Relaxed surfaces of MnCuInSe3 (C2221)

Miller indices refer to the conventional cell with roughly a = 5.8 Å, b = 17.4 Å, c = 5.8 Å. A slab's termination, or an adsorbate's site, needn't be the most stable one. Unless it was free, the lattice is the bulk crystal's, which may come from another functional.

A (101) slab (12 Cu, 12 In, 12 Mn and 36 Se atoms), relaxed in r2SCAN+rVV10:
72
Lattice="8.1718 0 0 0 17.4462 0 0 0 24.8006" pbc="T T F"
Se 7.128 5.925 6.928
Se 2.796 0.072 7.013
Se 3.155 11.584 7.127
Se 7.003 11.62 7.132
Se 3.07 5.791 7.214
Se 7.187 17.437 7.196
Mn 0.864 4.847 7.949
Mn 5.252 4.787 7.945
In 0.986 10.511 7.868
Cu 5.08 10.551 7.946
Cu 0.994 16.358 7.906
In 4.894 16.482 7.881
Cu 3.097 1.165 9.103
Cu 7.124 6.875 9.095
Mn 3.086 12.956 9.221
Mn 7.081 13.005 9.208
In 3.096 7.257 9.328
Se 5.307 8.608 9.27
Se 1.01 14.425 9.262
In 7.245 1.41 9.364
Se 1.237 2.822 9.363
Se 4.997 2.751 9.371
Se 0.817 8.514 9.481
Se 5.064 14.476 9.482
Se 7.14 5.692 11.214
Se 3.159 17.387 11.217
Cu 0.983 10.084 11.312
Se 2.943 11.521 11.323
Se 7.26 11.596 11.331
Mn 5.085 4.226 11.414
Mn 1.063 4.286 11.403
In 5.13 10.1 11.407
In 1.019 15.891 11.421
Cu 5.106 15.973 11.389
Se 3.093 5.772 11.498
Se 7.054 17.387 11.527
Se 1.13 8.664 13.274
Se 5.091 14.496 13.302
In 3.054 1.377 13.394
In 7.164 7.168 13.38
Cu 3.077 7.25 13.411
Mn 3.098 12.949 13.387
Mn 7.12 13.009 13.398
Cu 7.2 1.36 13.488
Se 5.24 2.798 13.477
Se 0.924 2.873 13.47
Se 5.024 8.664 13.583
Se 1.043 14.415 13.587
Se 3.12 5.753 15.318
Se 7.366 17.238 15.319
In 0.938 10.133 15.437
Se 3.186 11.474 15.43
Se 6.946 11.545 15.438
Se 7.174 5.702 15.538
In 5.087 15.981 15.472
Se 2.876 17.331 15.53
Mn 5.098 4.232 15.58
Mn 1.102 4.282 15.592
Cu 5.086 9.888 15.698
Cu 1.059 15.598 15.706
Cu 3.104 1.828 16.854
In 7.197 1.788 16.932
Cu 7.189 7.635 16.895
In 3.29 7.759 16.92
Mn 2.931 13.51 16.855
Mn 7.32 13.57 16.851
Se 0.996 8.714 17.605
Se 5.114 14.514 17.587
Se 1.181 2.897 17.669
Se 5.028 2.861 17.673
Se 5.387 8.795 17.788
Se 1.055 14.648 17.873

A (130) slab (6 Cu, 6 In, 6 Mn and 18 Se atoms), relaxed in r2SCAN+rVV10:
36
Lattice="5.7864 0 0 0 12.2885 0 0 0 24.7057" pbc="T T F"
Se 0.095 2.786 6.94
Se 0.059 7.087 7.108
Se 5.686 11.2 7.075
Cu 4.725 0.953 7.794
In 4.803 4.846 7.836
Mn 4.73 9.121 7.975
Cu 1.157 3.053 9.049
Se 2.819 1.192 9.164
Mn 1.395 7.11 9.232
In 1.318 11.365 9.192
Se 2.721 4.968 9.369
Se 2.77 9.178 9.448
Se 5.773 3.116 11.197
Se 5.619 7.193 11.237
In 4.237 0.995 11.34
Cu 4.312 9.238 11.307
Mn 4.222 5.094 11.401
Se 5.749 11.165 11.446
Mn 1.329 3.13 13.304
Se 2.856 9.347 13.259
In 1.344 7.229 13.364
Cu 1.419 11.275 13.398
Se 2.727 1.03 13.468
Se 2.88 5.109 13.508
Se 5.615 3.256 15.336
Se 5.663 11.334 15.256
Mn 4.289 1.114 15.472
Se 5.712 7.032 15.54
In 4.211 9.148 15.513
Cu 4.051 5.171 15.656
Mn 1.836 11.392 16.73
In 1.91 3.378 16.869
Cu 1.832 7.271 16.911
Se 2.952 1.138 17.597
Se 2.793 9.312 17.629
Se 2.988 5.438 17.765

A (021) slab (6 Cu, 6 In, 6 Mn and 18 Se atoms), relaxed in r2SCAN+rVV10 with the first 14 atoms held:
36
Lattice="5.7702 0 0 -2.8851 10.4678 0 0 0 28.4748" pbc="T T F"
Se 1.362 4.899 11.661
Cu 0 6.865 11.992
Se 1.269 8.868 12.399
Cu 2.885 0.405 12.805
Se 4.247 2.37 13.136
Mn 2.885 4.431 13.606
Se -1.362 6.405 13.932
In 2.885 8.462 14.404
Se 1.616 0 14.81
In 0 2.006 15.215
Se 1.523 4.062 15.688
Mn 0 6.036 16.013
Se 1.362 8.098 16.483
Cu 0 10.063 16.814
Se 1.599 5.734 7.218
Cu 0.096 4.361 8.121
Se 1.499 9.556 8.159
Cu 0.478 7.409 8.426
Se 4.26 3.157 9.148
Mn 3.187 0.902 9.23
In 2.739 5.313 9.47
Se -1.272 7.199 9.995
In 2.847 9.182 10.318
Se 1.409 0.833 10.914
Mn -0.031 2.89 11.18
Se 4.173 1.605 17.22
Cu 2.735 3.504 17.723
Se 4.197 5.503 17.917
Mn 2.881 7.603 18.452
Se -1.484 9.628 18.655
In -0.085 1.239 19.365
In 0.472 5.204 19.429
Se 1.729 3.062 19.846
Mn 0.422 9.33 20.196
Se 1.602 7.171 20.578
Se 4.206 0.78 21.337

A (261) slab (12 Cu, 12 In, 12 Mn and 36 Se atoms, net moment 0.8 μB), relaxed in r2SCAN+rVV10 with the first 28 atoms held:
72
Lattice="12.2885 0 0 -4.0642 12.2763 0 0 0 25.5634" pbc="T T F"
Se 11.15 0.383 10.671
Cu -1.006 5.114 11.031
Mn 3.098 5.117 11.039
In 7.197 5.118 11.042
Se 9.363 3.711 11.404
Se 0.986 3.849 11.541
Se 5.093 3.694 11.607
Mn 1.062 8.526 12
Cu 5.166 8.529 12.008
In 9.252 8.525 11.998
Se 3.174 7.225 12.408
Se -0.933 7.063 12.454
Se 7.086 7.204 12.601
Mn -0.966 11.938 12.97
In 3.133 11.939 12.972
Cu 7.218 11.935 12.962
Se 5.298 10.533 13.334
Se 1.028 10.515 13.538
Se -3.079 10.671 13.471
Mn 1.062 3.071 13.931
Cu 5.166 3.074 13.939
In 9.252 3.07 13.929
Se 3.174 1.77 14.339
Se 11.356 1.608 14.385
Se 7.086 1.749 14.532
Mn -0.966 6.484 14.901
In 3.133 6.484 14.903
Cu 7.218 6.481 14.893
In 1.079 7.299 7.143
Se 9.192 1.987 7.455
Se 5.033 2.109 7.498
Se 1.098 2.221 7.567
Mn 7.118 3.197 8.034
Cu 3.145 3.386 8.002
In -1.125 3.475 7.969
Se 7.129 5.715 8.457
Se 2.954 5.647 8.614
Se -0.982 5.88 8.71
Cu 9.184 6.75 8.816
Mn 4.991 6.724 9.27
Se -2.967 9.052 9.359
Se 0.92 9.012 9.522
Se 4.895 9.183 9.497
In 7.138 10.346 9.708
Cu -1.003 10.291 9.775
Mn 5.073 1.782 9.917
Cu 9.278 1.838 9.855
Mn 2.782 10.501 9.862
In 1.116 1.678 10.098
Se 3.19 0.212 10.528
Se 7.244 0.55 10.486
Se 5.317 5.09 15.201
Se 1.025 5.063 15.427
Se 9.204 5.195 15.41
Mn -2.972 9.694 15.865
Cu 1.068 9.752 15.922
In 5.268 9.83 15.938
Se -0.884 8.469 16.324
Se 7.305 8.32 16.386
Se 3.074 8.502 16.491
In 3.112 0.695 16.803
Cu 7.196 0.841 16.873
Mn 11.317 0.952 16.887
Cu 1.013 3.622 17.294
In 5.185 3.664 17.343
Se -3.113 11.696 17.339
Se 1.247 11.713 17.255
Mn 9.31 3.632 17.393
Se 5.157 11.961 17.365
Se 2.986 2.868 18.322
Se 7.245 2.736 18.434
Se -0.904 2.906 18.384

A (111) slab (6 Cu, 6 In, 6 Mn and 18 Se atoms, net moment 0.9 μB), relaxed in r2SCAN+rVV10 with the first 12 atoms held:
36
Lattice="8.1718 0 0 2.0372 8.9591 0 0 0 25.4006" pbc="T T F"
Mn 1.024 4.017 11.15
Mn 5.11 4.01 11.148
Se 7.151 5.463 11.369
Se 3.07 5.41 11.596
In 3.073 0.71 12.474
Cu 7.159 0.708 12.473
Se 0.913 2.125 12.803
Se 5.233 2.124 12.807
Cu 3.073 6.388 13.803
In 7.159 6.385 13.803
Se 9.324 7.823 14.013
Se 4.993 7.766 14.252
Se 7.148 6.78 7.234
Se 3.041 6.527 7.456
Mn 5.26 5.482 8.006
Mn 9.02 5.462 8.015
In 7.089 1.503 8.384
Se 1.041 3.102 8.77
Se 5.002 3.121 8.784
Cu 3.014 1.943 9.197
Cu 7.191 7.118 9.595
In 3.031 7.395 9.888
Se 5.27 8.727 10.044
Se 8.984 8.66 10.321
Mn 1.052 2.941 15.214
Mn 5.103 2.958 15.199
Se 3.075 4.456 15.257
Se 7.169 4.394 15.483
In 9.142 8.898 16.486
Cu 5.106 8.661 16.571
Se 1.167 1.16 16.894
Se 4.94 1.222 16.919
Cu 7.215 5.964 17.222
In 3.216 6.055 17.263
Se 5.355 6.938 18.215
Se 9.145 6.878 18.185

A (130) slab (6 Cu, 6 In, 6 Mn and 18 Se atoms), relaxed in r2SCAN+rVV10:
36
Lattice="5.7864 0 0 0 12.2885 0 0 0 24.8266" pbc="T T F"
Se 2.98 9.133 7.006
Se 2.94 5.042 7.103
Se 2.866 1.088 7.166
Cu 1.923 3.111 7.919
Mn 1.882 7.078 7.874
In 1.807 11.161 7.929
Cu 4.04 9.144 9.149
Mn 4.172 5.138 9.213
In 4.319 1.14 9.32
Se 0.044 3.221 9.342
Se 5.609 7.247 9.303
Se 5.557 11.102 9.48
Se 2.76 9.315 11.204
Cu 1.33 11.266 11.317
Se 2.743 0.955 11.412
Mn 1.42 3.105 11.444
Se 2.933 5.117 11.45
In 1.299 7.144 11.452
Mn 4.312 1.054 13.381
Se 5.636 3.204 13.412
In 4.193 9.304 13.374
Se 0.04 11.331 13.375
Cu 4.224 5.182 13.509
Se 5.653 7.133 13.621
Se 2.663 5.346 15.345
Se 2.937 0.94 15.483
In 1.425 3.02 15.504
Se 2.716 9.202 15.522
Mn 1.279 11.311 15.613
Cu 1.148 7.305 15.677
Cu 4.816 1.047 16.906
In 4.7 5.287 16.896
Mn 4.776 9.371 16.951
Se 5.758 3.072 17.657
Se 0.048 11.405 17.723
Se 0.087 7.315 17.82

A (121) slab (12 Cu, 12 In, 12 Mn and 36 Se atoms, net moment 0.4 μB), relaxed in r2SCAN+rVV10 with the first 28 atoms held:
72
Lattice="8.1718 0 0 -0.0228 19.2651 0 0 0 25.5529" pbc="T T F"
Se 7.128 8.356 10.771
In 3.05 3.477 10.871
Cu 7.136 3.475 10.87
Se 3.047 8.257 10.983
Se 0.891 4.793 11.485
Se 5.21 4.792 11.489
Cu 0.99 19.256 11.494
In 5.076 19.254 11.493
Se 7.264 1.352 11.996
Mn 7.125 15.746 12.106
Mn 3.039 15.752 12.109
Se 2.933 1.248 12.219
Se 0.993 17.122 12.622
Cu 1.001 12.241 12.72
In 5.087 12.243 12.721
Se 5.084 17.023 12.833
Cu 3.05 8.757 13.344
In 7.136 8.755 13.343
Se 2.928 13.56 13.335
Se 7.247 13.558 13.339
Se 1.13 10.118 13.846
Mn 1.013 5.247 13.956
Mn 5.099 5.253 13.959
Se 4.97 10.014 14.069
Se 3.053 6.623 14.472
Cu 3.062 1.742 14.57
In 7.147 1.744 14.571
Se 7.144 6.524 14.683
In 1.121 1.702 6.835
Se 1.096 6.711 7.701
Se 4.984 6.735 7.704
In 7.108 5.36 7.943
Cu 3.043 5.432 7.996
In 0.942 13.933 8.015
Se 3.164 3.113 8.308
Cu 5.138 1.921 8.547
Se 7.247 2.899 8.504
Se 5.189 18.829 8.911
Se 1.104 19.091 9.019
Mn 3.004 17.634 9.374
Mn 7.385 17.684 9.593
Se 2.943 15.234 9.653
Se 7.147 15.262 9.654
Cu 5.05 14.297 9.809
Se 5.136 11.91 10.074
Mn 1.024 6.976 10.183
Mn 5.071 6.979 10.186
Cu 7.104 10.641 10.311
In 2.852 10.686 10.284
Se 0.756 12.053 10.276
Se 1.136 3.07 15.197
Se 4.997 3.075 15.185
Cu 4.988 17.546 15.242
In 1.038 17.579 15.258
Mn 3.135 14.111 15.816
Mn 7.124 14.111 15.808
Se 3.166 18.95 15.751
Se 6.996 18.806 15.924
Se 5.118 15.435 16.317
Cu 5.203 10.728 16.417
In 1.061 10.762 16.448
Se 1.037 15.289 16.487
In 3.174 7.421 17.037
Cu 7.156 7.179 17.11
Se 3.26 11.983 17.073
Se 7.069 12.015 17.113
Mn 0.985 4.547 17.226
Mn 5.275 4.52 17.214
Se 5.367 8.666 17.581
Se 0.936 8.513 17.729
Se 3.138 5.135 18.307
Se 7.206 5.22 18.489

A (111) slab (6 Cu, 6 In, 6 Mn and 18 Se atoms, net moment 0.1 μB), relaxed in r2SCAN+rVV10 with the first 12 atoms held:
36
Lattice="8.1718 0 0 2.0372 8.9591 0 0 0 25.3975" pbc="T T F"
Cu 3.062 1.64 11.148
In 7.147 1.642 11.149
Se 1.135 3.056 11.482
Se 4.988 3.057 11.478
In 3.062 7.317 12.478
Cu 7.147 7.319 12.478
Se 5.227 8.754 12.688
Se 9.068 8.698 12.928
Mn 1.024 4.017 13.803
Mn 5.11 4.01 13.802
Se 7.151 5.463 14.022
Se 3.07 5.41 14.249
Se 5.195 4.177 7.38
Se 9.061 4.19 7.369
In 3.035 2.939 7.88
Cu 7.13 2.982 7.917
In 7.195 8.059 8.229
Se 7.245 0.755 8.675
Se 3.017 0.607 8.943
Cu 3.011 8.461 9.144
Mn 5.187 4.928 9.779
Mn 9.093 4.916 9.768
Se 3.046 6.306 10.062
Se 7.142 6.386 10.291
In 3.065 0.641 15.179
Cu 7.178 0.576 15.191
Se 0.925 2.103 15.407
Se 5.256 2.062 15.381
In 7.24 6.546 16.485
Cu 3.057 6.259 16.584
Se 9.432 7.837 16.754
Se 4.999 7.77 16.956
Mn 5.105 3.721 17.239
Mn 1.235 3.814 17.201
Se 7.242 4.56 18.164
Se 3.177 4.641 18.353

A (041) slab (6 Cu, 6 In, 6 Mn and 18 Se atoms, net moment 1.5 μB), relaxed in r2SCAN+rVV10 with the first 14 atoms held:
36
Lattice="5.7702 0 0 -2.8851 14.4921 0 0 0 24.55" pbc="T T F"
Se 1.523 4.123 10.414
In 0 2.026 10.653
Se 1.616 0 10.938
In 2.885 12.466 11.223
Se -1.362 10.369 11.462
Mn 2.885 8.399 11.811
Se 4.247 6.299 12.054
Cu 2.885 4.335 12.396
Se 4.154 2.31 12.679
Cu 2.885 0.285 12.963
Se 1.362 12.814 13.304
Mn 0 10.714 13.547
Se 1.523 8.744 13.897
In 0 6.647 14.136
Se -1.127 10.088 7.202
In -1.726 12.811 7.766
Se 4.521 5.896 7.896
In 3.438 8.213 8.313
Se 4.381 1.67 8.49
Mn 3.414 3.897 8.851
Se 1.502 12.164 9.055
Cu 0.28 14.189 9.161
Cu -0.093 10.272 9.35
Se 1.355 8.285 9.819
Mn 0.039 6.126 10.057
Se 1.59 4.585 14.381
Se 1.368 0.408 14.841
In -0.042 2.59 14.774
Cu 3.444 8.869 15.301
Mn 2.801 12.821 15.421
Se -1.344 10.949 15.575
Cu 3.378 4.772 15.904
Se 4.259 6.879 16.199
Mn 3.312 0.536 16.345
Se 4.202 2.789 16.832
Se 1.078 12.978 17.22

A (110) slab (4 Cu, 4 In, 4 Mn and 12 Se atoms), relaxed in r2SCAN+rVV10:
24
Lattice="5.7864 0 0 0 9.1878 0 0 0 24.5322" pbc="T T F"
Se 0.005 6.992 6.954
Se 3.068 0.474 7.887
Cu 1.521 2.019 8.368
Mn 4.642 5.583 8.494
In 1.363 7.907 8.855
Se 5.623 3.328 9.067
In 4.246 1.289 10.05
Se 2.809 6.039 10.075
Mn 1.421 4.108 10.887
Se 0.057 8.689 11.033
Cu 4.321 6.955 11.711
Se 2.752 2.261 11.934
Se 5.645 5.113 12.599
Cu 1.428 0.419 12.822
Se 2.95 7.873 13.499
Mn 4.315 3.266 13.646
Se 5.703 1.336 14.458
In 1.353 6.085 14.482
Se 2.73 4.046 15.467
In 4.258 8.655 15.678
Mn 1.75 1.791 16.039
Cu 4.415 5.355 16.166
Se 0.176 6.901 16.645
Se 2.904 0.387 17.58

A (121) slab (12 Cu, 12 In, 12 Mn and 36 Se atoms, net moment 0.3 μB), relaxed in r2SCAN+rVV10 with the first 28 atoms held:
72
Lattice="8.1718 0 0 -0.0228 19.2651 0 0 0 25.553" pbc="T T F"
Se 3.167 18.884 10.76
Mn 3.05 14.013 10.87
Mn 7.136 14.019 10.873
Se 7.008 18.78 10.983
Se 5.091 15.389 11.386
In 1.013 10.51 11.485
Cu 5.099 10.508 11.484
Se 1.01 15.29 11.597
In 3.062 7.022 12.108
Cu 7.147 7.024 12.109
Se 3.172 11.825 12.104
Se 7.025 11.826 12.1
Se 5.227 8.385 12.61
Mn 1.024 3.52 12.723
Mn 5.11 3.513 12.72
Se 0.896 8.281 12.833
Se 7.151 4.889 13.236
In 3.073 0.011 13.335
Cu 7.159 0.009 13.335
Se 3.07 4.791 13.447
Se 0.913 1.327 13.95
Se 5.233 1.325 13.954
Cu 1.013 15.79 13.959
In 5.099 15.788 13.958
Se 7.264 17.151 14.46
Mn 3.062 12.286 14.573
Mn 7.147 12.279 14.57
Se 2.933 17.047 14.683
In 7.271 8.639 7.379
Se 5.137 17.605 7.639
Se 1.018 17.107 7.773
Mn 6.935 16.118 8.237
Mn 3.298 16.18 8.247
Se 7.186 13.619 8.346
Se 2.985 13.682 8.33
Cu 1.028 12.438 8.669
In 5.048 12.223 8.836
Se 1.032 10.128 8.928
Se 5.168 9.761 9.117
Cu 3.015 8.918 9.166
In 7.079 1.583 9.267
Se 2.823 6.568 9.525
Se 6.997 6.805 9.588
Mn 5.037 5.444 9.914
Cu 5.154 17.453 10.043
Se 0.966 3.09 10.21
Se 4.996 3.016 10.251
In 0.988 17.569 10.32
Cu 2.946 1.919 10.384
Mn 0.663 5.509 10.459
Se 1.019 13.649 15.064
Cu 1.072 8.798 15.258
In 5.128 8.852 15.252
Se 5.104 13.56 15.292
Se 7.31 10.123 15.815
Se 2.973 10.154 15.834
Cu 3.103 5.323 15.888
In 7.269 5.418 15.887
Mn 1.09 1.944 16.415
Mn 5.023 2.026 16.402
Se 1.256 6.719 16.41
Se 5.051 6.6 16.547
In 7.035 17.975 17.029
Se 7.161 3.113 17.07
Se 3.046 3.277 17.077
Cu 3.021 17.728 17.097
Cu 5.096 14.901 17.234
In 1.099 15.006 17.263
Se 1.124 19.065 17.654
Se 4.854 19.176 17.669
Se 7.031 15.66 18.317
Se 3.242 15.707 18.368

A (131) slab (8 Cu, 8 In, 8 Mn and 24 Se atoms, net moment 0.2 μB), relaxed in r2SCAN+rVV10 with the first 24 atoms held:
48
Lattice="8.1718 0 0 -2.0601 10.6609 0 0 0 25.3111" pbc="T T F"
Cu 1.013 0.579 10.523
In 5.099 0.578 10.522
In 3.05 4.12 10.514
Cu 7.136 4.119 10.513
Mn 1.001 7.682 10.52
Mn 5.087 7.677 10.516
Se 7.264 1.832 11.253
Se 0.891 5.31 11.348
Se -1.044 8.942 11.263
Se 5.21 5.308 11.351
Se 2.933 1.691 11.455
Se 3.047 8.808 11.454
Cu 3.062 1.77 13.856
In 7.147 1.771 13.858
Mn 1.013 5.328 13.86
Mn 5.099 5.333 13.863
In -1.036 8.89 13.865
Cu 3.05 8.891 13.867
Se 3.053 6.593 14.606
Se 1.13 10.144 14.597
Se 1.135 2.959 14.695
Se 4.988 2.961 14.691
Se -1.027 6.459 14.797
Se 4.97 10.003 14.798
In 1.21 2.977 6.115
Se 5.267 0.443 7.884
Se 3.183 4.044 7.927
Se 1.191 0.743 8.004
Cu 5.165 2.831 7.95
Se 7.311 3.694 8.038
Se 1.164 7.528 7.974
Se 5.125 7.67 7.95
Cu 3.204 6.359 8.093
Mn 1.01 9.965 8.343
In -1.014 6.143 8.469
Mn 5.421 10.057 8.635
Mn 0.974 3.026 17.266
Mn 5.171 2.972 17.266
Cu -1.039 6.518 17.304
In 3.133 6.571 17.297
Cu 5.138 10.048 17.298
In 1.022 10.145 17.301
Se 7.143 4.246 18.001
Se 5.287 0.603 18.072
Se 0.903 0.662 18.062
Se 3.081 4.088 18.074
Se 0.919 7.676 18.14
Se 5.276 7.806 18.06

A (261) slab (12 Cu, 12 In, 12 Mn and 36 Se atoms, net moment 0.9 μB), relaxed in r2SCAN+rVV10 with the first 29 atoms held:
72
Lattice="12.2885 0 0 -4.0642 12.2763 0 0 0 25.533" pbc="T T F"
Se 9.157 7.782 10.64
Se 5.05 7.937 10.574
Cu 1.006 0.341 11.042
In 5.092 0.337 11.031
Mn 9.19 0.338 11.034
Se 7.239 11.313 11.441
Se 3.132 11.151 11.487
Se -1.138 11.292 11.635
Cu 3.058 3.747 11.995
In -1.027 3.751 12.006
Mn 7.163 3.75 12.003
Se 1.138 2.345 12.368
Se 5.05 2.482 12.505
Se 9.157 2.327 12.571
In 1.027 7.159 12.962
Mn 5.126 7.159 12.964
Cu 9.231 7.162 12.972
Se 3.132 5.696 13.418
Se 7.239 5.858 13.372
Se -1.138 5.838 13.565
Cu -1.006 10.569 13.926
Mn 3.098 10.572 13.934
In 7.197 10.572 13.936
Se -2.926 9.166 14.298
Se 0.986 9.304 14.435
Se 5.093 9.149 14.502
In 1.027 1.704 14.893
Mn 5.126 1.705 14.895
Cu 9.231 1.707 14.903
Se 2.78 9.456 7.485
Se -1.072 9.656 7.503
Se 7.119 9.556 7.569
In 3.234 2.568 7.705
Cu 0.941 10.834 7.878
Mn -3.139 10.894 7.981
In 4.864 10.686 8.07
Se 5.225 0.818 8.463
Se 1.217 0.944 8.638
Se 9.192 0.96 8.559
In 4.973 5.963 8.791
Cu 7.146 2.05 8.924
Mn 11.387 1.726 9.447
Se -0.968 4.282 9.415
Se 7.094 4.304 9.508
Se 3.002 4.394 9.695
Cu 0.997 5.562 9.771
Mn 9.183 5.459 9.919
Cu 3.135 9.296 9.863
In -0.98 9.197 10.032
Mn 7.162 9.161 10.05
Se 1.181 7.804 10.439
Se 3.139 0.26 15.259
Se 7.251 0.384 15.334
Se 11.147 0.367 15.48
Cu -1.042 4.881 15.892
Mn 3.077 5.037 15.88
In 7.206 4.955 15.888
Se 5.06 3.612 16.443
Se 9.334 3.599 16.377
Se 1.007 3.736 16.431
Mn 1.052 8.221 16.791
In 9.192 8.265 16.831
Cu 5.104 8.475 16.931
Se 3.181 7.092 17.209
Mn -0.973 11.022 17.194
Se -0.96 6.837 17.262
Cu 7.333 11.214 17.327
Se 7.01 7.033 17.423
In 3.287 11.034 17.374
Se 1.06 10.231 18.353
Se 5.458 10.331 18.405
Se -3.03 10.37 18.351

A (261) slab (12 Cu, 12 In, 12 Mn and 36 Se atoms, net moment 0.4 μB), relaxed in r2SCAN+rVV10 with the first 29 atoms held:
72
Lattice="12.2885 0 0 -4.0642 12.2763 0 0 0 25.533" pbc="T T F"
Se 9.157 7.782 10.64
Se 5.05 7.937 10.574
Cu 1.006 0.341 11.042
In 5.092 0.337 11.031
Mn 9.19 0.338 11.034
Se 7.239 11.313 11.441
Se 3.132 11.151 11.487
Se -1.138 11.292 11.635
Cu 3.058 3.747 11.995
In -1.027 3.751 12.006
Mn 7.163 3.75 12.003
Se 1.138 2.345 12.368
Se 5.05 2.482 12.505
Se 9.157 2.327 12.571
In 1.027 7.159 12.962
Mn 5.126 7.159 12.964
Cu 9.231 7.162 12.972
Se 3.132 5.696 13.418
Se 7.239 5.858 13.372
Se -1.138 5.838 13.565
Cu -1.006 10.569 13.926
Mn 3.098 10.572 13.934
In 7.197 10.572 13.936
Se -2.926 9.166 14.298
Se 0.986 9.304 14.435
Se 5.093 9.149 14.502
In 1.027 1.704 14.893
Mn 5.126 1.705 14.895
Cu 9.231 1.707 14.903
In 3.201 2.536 7.124
Se 2.774 9.472 7.469
Se -1.094 9.734 7.519
Se 7.119 9.603 7.592
Cu 0.961 10.868 7.902
In 4.847 10.728 8.02
Mn -3.162 10.977 8.038
Se 5.103 0.865 8.504
Se 1.237 1.016 8.644
Se 9.166 0.99 8.561
Cu 7.083 1.971 8.957
Mn 11.386 1.791 9.355
Se -1.087 4.346 9.435
Se 7.114 4.263 9.484
Se 2.785 4.157 9.56
Cu 0.938 5.556 9.782
Cu 3.068 9.34 9.84
In -0.975 9.211 10.02
In 4.859 5.442 10.069
Mn 7.186 9.163 10.054
Mn 9.118 5.398 10.374
Se 1.172 7.791 10.434
Se 3.141 0.263 15.255
Se 7.25 0.38 15.322
Se 11.143 0.369 15.475
Cu -1.02 4.91 15.895
In 7.23 4.95 15.932
Mn 3.09 5.047 15.913
Se 5.072 3.612 16.444
Se 9.361 3.598 16.354
Se 1.012 3.744 16.427
Mn 1.053 8.251 16.808
In 9.202 8.28 16.845
Cu 5.094 8.496 16.924
Se 3.173 7.113 17.224
Mn -0.964 11.032 17.197
Se -0.955 6.866 17.263
Cu 7.334 11.223 17.329
Se 7.013 7.055 17.408
In 3.286 11.041 17.377
Se 1.062 10.264 18.37
Se 5.457 10.343 18.406
Se -3.025 10.397 18.352

A (221) slab (10 Cu, 10 In, 10 Mn and 30 Se atoms), relaxed in r2SCAN+rVV10 with the first 22 atoms held:
60
Lattice="9.1878 0 0 -1.8119 12.804 0 0 0 26.5491" pbc="T T F"
Cu 2.278 2.945 11.123
Se -0.508 11.116 11.481
Cu 6.91 12.745 11.541
Se 5.956 7.998 11.852
Mn 4.144 9.739 11.952
Se 3.232 4.925 12.122
Se 0.508 1.958 12.421
In 1.374 6.732 12.362
In 7.814 3.728 12.778
Se 5.101 11.872 12.879
Mn 5.044 0.721 13.188
Se 2.275 8.929 13.426
Cu 0.466 10.519 13.599
Se -0.508 5.887 13.957
Cu 6.91 7.515 14.016
Se 5.956 2.768 14.328
Mn 4.144 4.509 14.428
Se 1.42 12.499 14.597
In 1.374 1.502 14.837
Se -1.304 9.532 14.897
In 6.002 11.302 15.254
Se 5.101 6.642 15.355
Se 5.085 2.477 7.033
Se 0.515 12.32 7.475
Se 6.907 9.329 7.83
In 3.642 4.23 7.976
Se 4.336 6.639 8.263
In 0.782 1.179 8.444
Mn 5.388 10.945 8.691
Se 1.267 3.635 8.951
Mn 5.848 2.185 9.332
Cu 2.655 7.84 9.267
Se 7.7 0.479 9.39
Se 3.232 10.116 9.624
Cu -0.389 5.107 9.728
In 1.377 11.926 9.855
Se 0.498 7.239 9.957
In 7.729 9.024 10.185
Se 6.766 4.279 10.449
Mn 4.955 6.072 10.629
Se 4.08 1.331 10.95
Mn 3.228 8.262 15.646
Se 2.268 3.705 15.922
Cu 0.155 5.455 16.167
Se 8.562 0.775 16.352
Se 3.963 10.456 16.643
Cu 6.674 2.487 16.687
Se 1.356 7.405 17.046
Mn 2.162 12.292 17.046
In -0.549 9.196 17.41
Mn 4.107 3.108 17.587
Cu -0.942 12.433 17.595
Se 7.99 4.279 17.688
In 6.064 5.997 17.753
Mn 1.891 5.211 18.033
Cu 5.368 9.342 17.987
Se 5.34 1.17 18.174
Se 0.558 11.168 18.664
Se 6.903 8.123 19.062
Se 4.047 5 19.193
